Relaxed structures from a DFT study of these cases:
- the reaction SiMe3(NHSiMe3) → SiMe3* + NHSiMe3* (SiMe3(NHSiMe3) = hexamethyldisilazane) on bare Cu(111)
- the reaction SiMe3(NHSiMe3) → hmds* + H* (by N-H scission; SiMe3(NHSiMe3) = hexamethyldisilazane) on bare Cu(111)
- hexamethyldisilazane adsorbed on bare Cu(111)
- the reaction SiMe3(NHSiMe3) → C6H18NSi2* + H* (by C-H scission; SiMe3(NHSiMe3) = hexamethyldisilazane) on bare Cu(111)

They can include metastable forms and reference structures, such as a clean host or a free molecule. Learned potentials proposed many of the starting structures, and made any amorphous part.

A slab (C6Cu64H19NSi2), relaxed in r2SCAN+rVV10 with the first 32 atoms held:
92
Lattice="10.07 0 0 -5.035 8.7209 0 0 0 27.5" pbc="T T F"
Cu 0 1.454 6
Cu 2.518 1.454 6
Cu 5.035 1.454 6
Cu 7.552 1.454 6
Cu -1.259 3.634 6
Cu 1.259 3.634 6
Cu 3.776 3.634 6
Cu 6.294 3.634 6
Cu -2.518 5.814 6
Cu 0 5.814 6
Cu 2.518 5.814 6
Cu 5.035 5.814 6
Cu -3.776 7.994 6
Cu -1.259 7.994 6
Cu 1.259 7.994 6
Cu 3.776 7.994 6
Cu 1.259 0.727 8.056
Cu 3.776 0.727 8.056
Cu 6.294 0.727 8.056
Cu 8.811 0.727 8.056
Cu 0 2.907 8.056
Cu 2.518 2.907 8.056
Cu 5.035 2.907 8.056
Cu 7.552 2.907 8.056
Cu -1.259 5.087 8.056
Cu 1.259 5.087 8.056
Cu 3.776 5.087 8.056
Cu 6.294 5.087 8.056
Cu -2.518 7.267 8.056
Cu 0 7.267 8.056
Cu 2.518 7.267 8.056
Cu 5.035 7.267 8.056
Cu 2.507 0.004 10.099
Cu 5.026 0.005 10.103
Cu 7.545 0.004 10.101
Cu 10.062 0.004 10.097
Cu 1.25 2.186 10.101
Cu 3.767 2.186 10.1
Cu 6.286 2.187 10.1
Cu 8.803 2.186 10.099
Cu -0.008 4.366 10.104
Cu 2.51 4.365 10.1
Cu 5.026 4.367 10.099
Cu 7.543 4.365 10.099
Cu -1.268 6.545 10.1
Cu 1.249 6.545 10.104
Cu 3.769 6.546 10.1
Cu 6.284 6.546 10.099
Cu -0.009 1.456 12.132
Cu 2.507 1.46 12.133
Cu 5.025 1.464 12.132
Cu 7.541 1.461 12.131
Cu -1.272 3.642 12.133
Cu 1.249 3.64 12.136
Cu 3.77 3.64 12.138
Cu 6.281 3.642 12.137
Cu -2.531 5.821 12.133
Cu -0.016 5.821 12.145
Cu 2.511 5.82 12.131
Cu 5.025 5.82 12.141
Cu -3.789 7.998 12.137
Cu -1.273 7.999 12.132
Cu 1.249 8.001 12.137
Cu 3.77 8 12.136
H 1.414 7.903 14.429
H -1.629 3.23 14.487
H 1.463 3.903 14.473
H -1.671 8.542 14.525
H -1.259 5.885 14.91
C 1.446 7.962 15.528
C -1.503 3.098 15.571
C 1.46 3.819 15.57
C -1.517 8.67 15.605
H 8.863 2.057 15.729
H 6.766 0.265 15.788
H 3.816 0.99 15.76
H 1.736 2.79 15.818
N -0.696 5.885 15.757
H 2.249 4.481 15.939
H 2.245 7.291 15.854
H 7.586 3.253 16.028
H -2.485 8.512 16.088
Si -0.226 4.287 16.243
Si -0.22 7.482 16.24
C -0.164 4.143 18.105
C -0.106 7.611 18.1
H 0.001 3.098 18.382
H 0.048 8.657 18.38
H 0.647 4.726 18.545
H 0.732 7.042 18.508
H -1.1 4.468 18.564
H -1.019 7.263 18.588

A slab (C6Cu64H19NSi2), relaxed in r2SCAN+rVV10 with the first 32 atoms held:
92
Lattice="10.07 0 0 -5.035 8.7209 0 0 0 27.5" pbc="T T F"
Cu 0 1.454 6
Cu 2.518 1.454 6
Cu 5.035 1.454 6
Cu 7.552 1.454 6
Cu -1.259 3.634 6
Cu 1.259 3.634 6
Cu 3.776 3.634 6
Cu 6.294 3.634 6
Cu -2.518 5.814 6
Cu 0 5.814 6
Cu 2.518 5.814 6
Cu 5.035 5.814 6
Cu -3.776 7.994 6
Cu -1.259 7.994 6
Cu 1.259 7.994 6
Cu 3.776 7.994 6
Cu 1.259 0.727 8.056
Cu 3.776 0.727 8.056
Cu 6.294 0.727 8.056
Cu 8.811 0.727 8.056
Cu 0 2.907 8.056
Cu 2.518 2.907 8.056
Cu 5.035 2.907 8.056
Cu 7.552 2.907 8.056
Cu -1.259 5.087 8.056
Cu 1.259 5.087 8.056
Cu 3.776 5.087 8.056
Cu 6.294 5.087 8.056
Cu -2.518 7.267 8.056
Cu 0 7.267 8.056
Cu 2.518 7.267 8.056
Cu 5.035 7.267 8.056
Cu 2.509 0.005 10.1
Cu 5.027 0.006 10.102
Cu 7.545 0.004 10.103
Cu 10.062 0.006 10.102
Cu 1.25 2.185 10.101
Cu 3.768 2.186 10.098
Cu 6.284 2.186 10.1
Cu 8.803 2.187 10.1
Cu -0.008 4.365 10.101
Cu 2.51 4.364 10.099
Cu 5.027 4.365 10.1
Cu 7.543 4.365 10.1
Cu -1.269 6.546 10.101
Cu 1.25 6.545 10.103
Cu 3.769 6.545 10.099
Cu 6.287 6.544 10.099
Cu -0.011 1.46 12.136
Cu 2.51 1.462 12.133
Cu 5.023 1.463 12.137
Cu 7.54 1.463 12.129
Cu -1.271 3.643 12.138
Cu 1.249 3.64 12.134
Cu 3.769 3.639 12.138
Cu 6.283 3.64 12.141
Cu -2.529 5.818 12.138
Cu -0.013 5.819 12.134
Cu 2.511 5.818 12.133
Cu 5.026 5.817 12.136
Cu -3.786 7.996 12.133
Cu -1.269 7.999 12.134
Cu 1.248 8.001 12.137
Cu 3.768 7.996 12.139
H -0.35 1.453 14.471
H -3.171 7.909 14.549
H 1.396 8.262 14.458
H 2.279 5.231 14.554
H 4.413 6.865 14.984
C -0.227 1.542 15.56
C 2.099 5.292 15.637
C -3.135 8.077 15.635
C 1.276 8.227 15.552
H 0.54 2.3 15.742
H 2.655 0.127 15.81
H 1.049 5.031 15.798
N 4.127 7.362 15.823
H 0.235 7.958 15.756
H 6.478 0.523 15.919
H 8.893 1.917 15.954
H 2.722 4.528 16.11
H -2.793 7.145 16.093
Si 2.492 7.002 16.281
Si -4.811 8.593 16.283
C 0.295 0.048 18.142
C 2.299 7.034 18.14
H 1.105 0.732 18.411
H 1.308 6.658 18.407
H 9.444 0.462 18.557
H 3.043 6.406 18.634
H 5.52 7.812 18.63
H 2.383 8.042 18.55

A slab (C6Cu64H19NSi2), relaxed in r2SCAN+rVV10 with the first 32 atoms held:
92
Lattice="10.07 0 0 -5.035 8.7209 0 0 0 27.5" pbc="T T F"
Cu 0 1.454 6
Cu 2.518 1.454 6
Cu 5.035 1.454 6
Cu 7.552 1.454 6
Cu -1.259 3.634 6
Cu 1.259 3.634 6
Cu 3.776 3.634 6
Cu 6.294 3.634 6
Cu -2.518 5.814 6
Cu 0 5.814 6
Cu 2.518 5.814 6
Cu 5.035 5.814 6
Cu -3.776 7.994 6
Cu -1.259 7.994 6
Cu 1.259 7.994 6
Cu 3.776 7.994 6
Cu 1.259 0.727 8.056
Cu 3.776 0.727 8.056
Cu 6.294 0.727 8.056
Cu 8.811 0.727 8.056
Cu 0 2.907 8.056
Cu 2.518 2.907 8.056
Cu 5.035 2.907 8.056
Cu 7.552 2.907 8.056
Cu -1.259 5.087 8.056
Cu 1.259 5.087 8.056
Cu 3.776 5.087 8.056
Cu 6.294 5.087 8.056
Cu -2.518 7.267 8.056
Cu 0 7.267 8.056
Cu 2.518 7.267 8.056
Cu 5.035 7.267 8.056
Cu 2.508 0.002 10.098
Cu 5.026 0.005 10.102
Cu 7.545 0.005 10.101
Cu 10.062 0.003 10.096
Cu 1.249 2.185 10.099
Cu 3.767 2.187 10.098
Cu 6.285 2.187 10.099
Cu 8.803 2.187 10.099
Cu -0.01 4.367 10.104
Cu 2.51 4.365 10.101
Cu 5.027 4.366 10.101
Cu 7.541 4.366 10.097
Cu -1.267 6.544 10.104
Cu 1.25 6.544 10.106
Cu 3.768 6.544 10.101
Cu 6.285 6.543 10.1
Cu -0.014 1.452 12.128
Cu 2.509 1.458 12.128
Cu 5.024 1.466 12.129
Cu 7.543 1.464 12.133
Cu -1.278 3.642 12.131
Cu 1.25 3.64 12.128
Cu 3.767 3.639 12.142
Cu 6.282 3.642 12.141
Cu -2.529 5.817 12.14
Cu 2.509 5.818 12.141
Cu 5.025 5.817 12.141
Cu -3.79 7.996 12.134
Cu -1.272 7.998 12.133
Cu 1.249 8.001 12.132
Cu 3.77 7.997 12.136
Cu -0.012 5.822 12.153
H 1.064 3.213 14.386
H 1.485 8.381 14.399
H -1.658 8.315 14.508
H -0.588 2.959 14.977
H -0.812 5.713 15.047
C 0.454 3.079 15.291
C 1.522 8.406 15.498
H 2.948 5.139 15.607
C -1.533 8.466 15.589
H 6.637 0.736 15.793
H 3.563 0.825 15.75
H 0.773 2.141 15.754
N -0.111 5.919 15.75
H 2.44 7.895 15.796
H -2.441 8.096 16.072
Si -0.004 7.589 16.212
Si 0.693 4.541 16.433
C 2.521 4.905 16.587
H 3.057 4.042 16.991
H 2.722 5.751 17.25
H -1.059 3.84 18.038
C 0.004 4.083 18.112
C 0.1 7.74 18.074
H 5.203 0.072 18.361
H 0.517 3.206 18.516
H 0.982 7.238 18.478
H -0.78 7.315 18.561
H 0.108 4.893 18.836

A slab (C6Cu64H19NSi2), relaxed in r2SCAN+rVV10 with the first 32 atoms held:
92
Lattice="10.07 0 0 -5.035 8.7209 0 0 0 27.5" pbc="T T F"
Cu 0 1.454 6
Cu 2.518 1.454 6
Cu 5.035 1.454 6
Cu 7.552 1.454 6
Cu -1.259 3.634 6
Cu 1.259 3.634 6
Cu 3.776 3.634 6
Cu 6.294 3.634 6
Cu -2.518 5.814 6
Cu 0 5.814 6
Cu 2.518 5.814 6
Cu 5.035 5.814 6
Cu -3.776 7.994 6
Cu -1.259 7.994 6
Cu 1.259 7.994 6
Cu 3.776 7.994 6
Cu 1.259 0.727 8.056
Cu 3.776 0.727 8.056
Cu 6.294 0.727 8.056
Cu 8.811 0.727 8.056
Cu 0 2.907 8.056
Cu 2.518 2.907 8.056
Cu 5.035 2.907 8.056
Cu 7.552 2.907 8.056
Cu -1.259 5.087 8.056
Cu 1.259 5.087 8.056
Cu 3.776 5.087 8.056
Cu 6.294 5.087 8.056
Cu -2.518 7.267 8.056
Cu 0 7.267 8.056
Cu 2.518 7.267 8.056
Cu 5.035 7.267 8.056
Cu 2.509 0.005 10.101
Cu 5.027 0.005 10.102
Cu 7.546 0.004 10.099
Cu 10.062 0.004 10.097
Cu 1.251 2.186 10.1
Cu 3.767 2.187 10.101
Cu 6.287 2.186 10.101
Cu 8.804 2.186 10.1
Cu -0.008 4.366 10.103
Cu 2.512 4.365 10.098
Cu 5.027 4.367 10.1
Cu 7.544 4.365 10.102
Cu -1.265 6.545 10.104
Cu 1.251 6.545 10.101
Cu 3.769 6.545 10.1
Cu 6.285 6.546 10.101
Cu -0.008 1.455 12.131
Cu 2.509 1.46 12.135
Cu 5.024 1.464 12.134
Cu 7.543 1.459 12.13
Cu -1.268 3.64 12.135
Cu 1.254 3.641 12.133
Cu 3.768 3.642 12.14
Cu 6.279 3.64 12.136
Cu -2.53 5.821 12.131
Cu -0.005 5.82 12.145
Cu 2.512 5.819 12.135
Cu 5.026 5.82 12.142
Cu -3.789 8 12.138
Cu -1.269 8.001 12.136
Cu 1.252 7.998 12.133
Cu 3.77 7.998 12.137
H -1.389 3.577 14.377
H -1.616 7.671 14.512
H 1.497 8.384 14.478
H 1.677 3.085 14.616
H 1.161 5.733 14.924
C -1.497 3.6 15.473
C -1.585 7.778 15.606
C 1.378 8.521 15.562
H 6.112 0.841 15.716
C 1.469 2.957 15.687
H -2.312 4.295 15.695
H 3.18 0.09 15.841
H 1.176 1.913 15.83
H 8.268 2.597 15.785
N 0.59 5.73 15.765
H -2.363 7.123 16.009
H 2.364 8.375 16.012
H 2.407 3.129 16.221
Si 0.126 4.13 16.249
Si 0.115 7.326 16.253
C -0.076 4.03 18.105
C 0.084 7.481 18.115
H -0.233 2.987 18.393
H -0.098 8.524 18.389
H -0.941 4.595 18.458
H 0.806 4.397 18.633
H -0.705 6.884 18.574
H 1.036 7.179 18.558

A slab (C6Cu64H19NSi2), relaxed in r2SCAN+rVV10 with the first 32 atoms held:
92
Lattice="10.07 0 0 -5.035 8.7209 0 0 0 27.5" pbc="T T F"
Cu 0 1.454 6
Cu 2.518 1.454 6
Cu 5.035 1.454 6
Cu 7.552 1.454 6
Cu -1.259 3.634 6
Cu 1.259 3.634 6
Cu 3.776 3.634 6
Cu 6.294 3.634 6
Cu -2.518 5.814 6
Cu 0 5.814 6
Cu 2.518 5.814 6
Cu 5.035 5.814 6
Cu -3.776 7.994 6
Cu -1.259 7.994 6
Cu 1.259 7.994 6
Cu 3.776 7.994 6
Cu 1.259 0.727 8.056
Cu 3.776 0.727 8.056
Cu 6.294 0.727 8.056
Cu 8.811 0.727 8.056
Cu 0 2.907 8.056
Cu 2.518 2.907 8.056
Cu 5.035 2.907 8.056
Cu 7.552 2.907 8.056
Cu -1.259 5.087 8.056
Cu 1.259 5.087 8.056
Cu 3.776 5.087 8.056
Cu 6.294 5.087 8.056
Cu -2.518 7.267 8.056
Cu 0 7.267 8.056
Cu 2.518 7.267 8.056
Cu 5.035 7.267 8.056
Cu 2.509 0.006 10.099
Cu 5.025 0.004 10.098
Cu 7.545 0.005 10.104
Cu 10.062 0.004 10.1
Cu 1.251 2.185 10.1
Cu 3.767 2.186 10.099
Cu 6.285 2.185 10.1
Cu 8.802 2.185 10.106
Cu -0.008 4.364 10.102
Cu 2.509 4.364 10.097
Cu 5.025 4.365 10.098
Cu 7.544 4.365 10.104
Cu -1.266 6.547 10.1
Cu 1.251 6.546 10.099
Cu 3.768 6.546 10.101
Cu 6.284 6.546 10.1
Cu -0.006 1.459 12.131
Cu 2.51 1.459 12.142
Cu 5.022 1.46 12.134
Cu 7.537 1.459 12.145
Cu -1.268 3.641 12.14
Cu 1.253 3.639 12.136
Cu 3.764 3.637 12.138
Cu 6.279 3.639 12.132
Cu -2.529 5.825 12.133
Cu -0.011 5.821 12.131
Cu 2.509 5.816 12.131
Cu 5.025 5.82 12.134
Cu -3.784 8.001 12.14
Cu -1.272 8.002 12.137
Cu 1.245 8.001 12.132
Cu 3.767 8 12.137
H -1.297 3.57 14.372
H 0.846 7.586 14.472
H 3.952 8.263 14.5
H 5.7 4.139 14.594
H 6.183 1.486 14.939
C -1.205 3.609 15.469
C 0.99 7.416 15.548
C 3.94 8.202 15.598
H -0.383 2.939 15.738
C 5.896 4.266 15.667
H -0.916 4.631 15.732
H 1.321 6.38 15.663
N 6.768 1.494 15.769
H 6.184 5.31 15.815
H 4.249 7.189 15.871
H 9.737 0.178 15.96
H 0.009 7.521 16.021
Si 7.236 3.096 16.243
H 4.953 4.089 16.19
Si 2.235 8.624 16.249
C 7.432 3.211 18.098
C 2.269 8.46 18.111
H 7.594 4.255 18.379
H 2.443 7.414 18.378
H 8.292 2.643 18.458
H 6.355 0.046 18.556
H 8.098 0.328 18.572
H 6.546 2.853 18.626

A slab (C6Cu64H19NSi2), relaxed in r2SCAN+rVV10 with the first 32 atoms held:
92
Lattice="10.07 0 0 -5.035 8.7209 0 0 0 27.5" pbc="T T F"
Cu 0 1.454 6
Cu 2.518 1.454 6
Cu 5.035 1.454 6
Cu 7.552 1.454 6
Cu -1.259 3.634 6
Cu 1.259 3.634 6
Cu 3.776 3.634 6
Cu 6.294 3.634 6
Cu -2.518 5.814 6
Cu 0 5.814 6
Cu 2.518 5.814 6
Cu 5.035 5.814 6
Cu -3.776 7.994 6
Cu -1.259 7.994 6
Cu 1.259 7.994 6
Cu 3.776 7.994 6
Cu 1.259 0.727 8.056
Cu 3.776 0.727 8.056
Cu 6.294 0.727 8.056
Cu 8.811 0.727 8.056
Cu 0 2.907 8.056
Cu 2.518 2.907 8.056
Cu 5.035 2.907 8.056
Cu 7.552 2.907 8.056
Cu -1.259 5.087 8.056
Cu 1.259 5.087 8.056
Cu 3.776 5.087 8.056
Cu 6.294 5.087 8.056
Cu -2.518 7.267 8.056
Cu 0 7.267 8.056
Cu 2.518 7.267 8.056
Cu 5.035 7.267 8.056
Cu 2.508 0.004 10.1
Cu 5.025 0.006 10.1
Cu 7.546 0.004 10.099
Cu 10.063 0.003 10.099
Cu 1.251 2.185 10.1
Cu 3.767 2.185 10.102
Cu 6.285 2.186 10.1
Cu 8.804 2.186 10.101
Cu -0.008 4.365 10.104
Cu 2.51 4.364 10.101
Cu 5.026 4.367 10.099
Cu 7.543 4.366 10.1
Cu -1.267 6.545 10.1
Cu 1.25 6.544 10.1
Cu 3.769 6.546 10.102
Cu 6.285 6.546 10.1
Cu -0.009 1.455 12.133
Cu 2.508 1.456 12.136
Cu 5.025 1.461 12.138
Cu 7.541 1.46 12.13
Cu -1.271 3.64 12.134
Cu 1.251 3.637 12.136
Cu 3.77 3.64 12.139
Cu 6.281 3.643 12.132
Cu -2.528 5.824 12.137
Cu -0.012 5.822 12.142
Cu 2.509 5.817 12.131
Cu 5.027 5.82 12.142
Cu -3.785 7.998 12.143
Cu -1.271 7.998 12.137
Cu 1.248 8 12.125
Cu 3.77 8.001 12.136
H -1.555 3.636 14.421
H 2.363 7.554 14.407
H 4.565 0.15 14.589
H 1.59 3.663 14.556
H -0.778 6.201 14.989
C -1.541 3.503 15.513
C 2.429 7.521 15.504
C 1.511 3.57 15.648
C 4.765 0.224 15.666
H 8.56 2.426 15.698
H 5.305 1.161 15.826
N -0.158 6.044 15.777
H 3.014 6.633 15.76
H 2.993 8.402 15.822
H 1.549 2.504 15.889
H 7.581 3.892 15.895
H 2.403 4.042 16.071
H 3.799 0.295 16.173
Si -0.065 4.378 16.257
Si 0.712 7.468 16.255
C -0.128 4.207 18.118
C 0.912 7.532 18.113
H -0.19 3.149 18.387
H 1.319 8.506 18.4
H -1.002 4.712 18.534
H 1.605 6.773 18.481
H 0.759 4.614 18.606
H -0.04 7.399 18.631

A slab (C6Cu64H19NSi2), relaxed in r2SCAN+rVV10 with the first 32 atoms held:
92
Lattice="10.07 0 0 -5.035 8.7209 0 0 0 27.5" pbc="T T F"
Cu 0 1.454 6
Cu 2.518 1.454 6
Cu 5.035 1.454 6
Cu 7.552 1.454 6
Cu -1.259 3.634 6
Cu 1.259 3.634 6
Cu 3.776 3.634 6
Cu 6.294 3.634 6
Cu -2.518 5.814 6
Cu 0 5.814 6
Cu 2.518 5.814 6
Cu 5.035 5.814 6
Cu -3.776 7.994 6
Cu -1.259 7.994 6
Cu 1.259 7.994 6
Cu 3.776 7.994 6
Cu 1.259 0.727 8.056
Cu 3.776 0.727 8.056
Cu 6.294 0.727 8.056
Cu 8.811 0.727 8.056
Cu 0 2.907 8.056
Cu 2.518 2.907 8.056
Cu 5.035 2.907 8.056
Cu 7.552 2.907 8.056
Cu -1.259 5.087 8.056
Cu 1.259 5.087 8.056
Cu 3.776 5.087 8.056
Cu 6.294 5.087 8.056
Cu -2.518 7.267 8.056
Cu 0 7.267 8.056
Cu 2.518 7.267 8.056
Cu 5.035 7.267 8.056
Cu 2.511 0.006 10.088
Cu 5.037 0.003 10.11
Cu 7.546 0.007 10.1
Cu 10.054 0 10.104
Cu 1.25 2.184 10.089
Cu 3.774 2.183 10.095
Cu 6.308 2.181 10.14
Cu 8.784 2.184 10.138
Cu -0.019 4.361 10.101
Cu 2.51 4.363 10.081
Cu 5.039 4.361 10.1
Cu 7.547 4.365 10.067
Cu -3.773 6.536 10.11
Cu -1.277 6.536 10.11
Cu 1.252 6.56 10.105
Cu 3.768 6.559 10.108
Cu 0.026 1.475 12.114
Cu 2.508 1.461 12.125
Cu 4.999 1.48 12.132
Cu 1.246 3.641 12.121
Cu 3.77 3.643 12.121
Cu 0.003 5.827 12.122
Cu 2.507 5.786 12.103
Cu 5.013 5.829 12.121
Cu -3.777 7.999 12.124
Cu -1.278 7.999 12.122
Cu -1.276 3.648 12.168
Cu 6.292 3.651 12.158
Cu -2.528 5.818 12.187
Cu 1.24 8.001 12.168
Cu 3.777 8.001 12.172
Cu 7.548 1.406 12.256
H 7.531 4.369 13.125
C 7.535 0.065 13.865
H 1.621 8.143 14.11
H 3.369 8.142 14.136
H 3.339 0.787 14.613
H 3.484 3.833 14.554
H -0.956 3.085 14.721
H 6.238 3.138 14.726
H -0.113 1.6 15.156
Si 7.501 1.271 15.329
N 6.127 2.317 15.313
C -0.969 2.235 15.409
C 3.664 3.815 15.637
C 3.613 0.755 15.675
H -0.86 8.55 15.833
H 4.216 4.725 15.891
Si 4.595 2.277 16.143
H 2.686 3.864 16.124
H 2.688 0.684 16.254
H -0.815 2.625 16.42
C 7.391 0.174 16.843
H 3.178 8.174 16.835
H 1.425 8.325 16.879
H 7.467 0.758 17.764
C 4.813 2.29 18.002
H 5.477 3.097 18.318
H 5.221 1.351 18.38
H 3.844 2.444 18.487

A slab (C6Cu64H19NSi2), relaxed in r2SCAN+rVV10 with the first 32 atoms held:
92
Lattice="10.07 0 0 -5.035 8.7209 0 0 0 27.5" pbc="T T F"
Cu 0 1.454 6
Cu 2.518 1.454 6
Cu 5.035 1.454 6
Cu 7.552 1.454 6
Cu -1.259 3.634 6
Cu 1.259 3.634 6
Cu 3.776 3.634 6
Cu 6.294 3.634 6
Cu -2.518 5.814 6
Cu 0 5.814 6
Cu 2.518 5.814 6
Cu 5.035 5.814 6
Cu -3.776 7.994 6
Cu -1.259 7.994 6
Cu 1.259 7.994 6
Cu 3.776 7.994 6
Cu 1.259 0.727 8.056
Cu 3.776 0.727 8.056
Cu 6.294 0.727 8.056
Cu 8.811 0.727 8.056
Cu 0 2.907 8.056
Cu 2.518 2.907 8.056
Cu 5.035 2.907 8.056
Cu 7.552 2.907 8.056
Cu -1.259 5.087 8.056
Cu 1.259 5.087 8.056
Cu 3.776 5.087 8.056
Cu 6.294 5.087 8.056
Cu -2.518 7.267 8.056
Cu 0 7.267 8.056
Cu 2.518 7.267 8.056
Cu 5.035 7.267 8.056
Cu 5.025 0.001 10.083
Cu -1.262 2.214 10.097
Cu 1.256 2.186 10.066
Cu 3.765 2.197 10.08
Cu 6.283 2.191 10.084
Cu -0.006 4.386 10.112
Cu 2.517 4.39 10.122
Cu 5.03 4.378 10.092
Cu 7.538 4.374 10.073
Cu -3.765 6.528 10.115
Cu 3.728 6.523 10.147
Cu -2.525 8.711 10.082
Cu 2.512 8.718 10.078
Cu 5.027 8.713 10.074
Cu -1.232 6.529 10.152
Cu 1.242 6.506 10.193
Cu -0.013 1.446 12.063
Cu 2.526 1.447 12.085
Cu 5.011 1.483 12.101
Cu 7.543 1.493 12.074
Cu 1.27 3.621 12.052
Cu 3.777 3.647 12.124
Cu -1.285 3.675 12.133
Cu 6.264 3.65 12.113
Cu 5.022 5.823 12.143
Cu -3.781 7.998 12.119
Cu -1.27 8.027 12.128
Cu 1.227 8.037 12.067
Cu 3.784 7.997 12.094
Cu -2.526 5.833 12.195
Cu 2.498 5.824 12.461
Cu 0.015 5.849 12.577
H -1.409 5.03 13.185
H 1.129 2.269 13.899
H 6.796 0.717 13.952
N 1.417 5.851 14.208
H 3.359 8.698 14.324
H -0.468 2.898 14.414
C 7.368 0.126 14.685
C 0.588 2.817 14.689
H 3.564 3.394 14.822
H -0.69 8.336 14.824
Si 1.38 4.427 15.261
Si 1.482 7.27 15.267
H 7.436 0.761 15.578
H 0.646 2.164 15.57
C 3.129 3.901 15.693
C -0.253 7.838 15.698
H 3.789 4.729 15.946
H -0.924 7.025 15.975
H 3.134 3.184 16.52
H -0.77 4.604 16.451
H 3.611 7.085 16.506
H -0.236 8.569 16.512
C 0.272 4.681 16.775
C 2.56 7 16.801
H 0.374 5.6 17.345
H 2.449 6.076 17.361
H 0.454 3.845 17.458
H 2.354 7.829 17.485
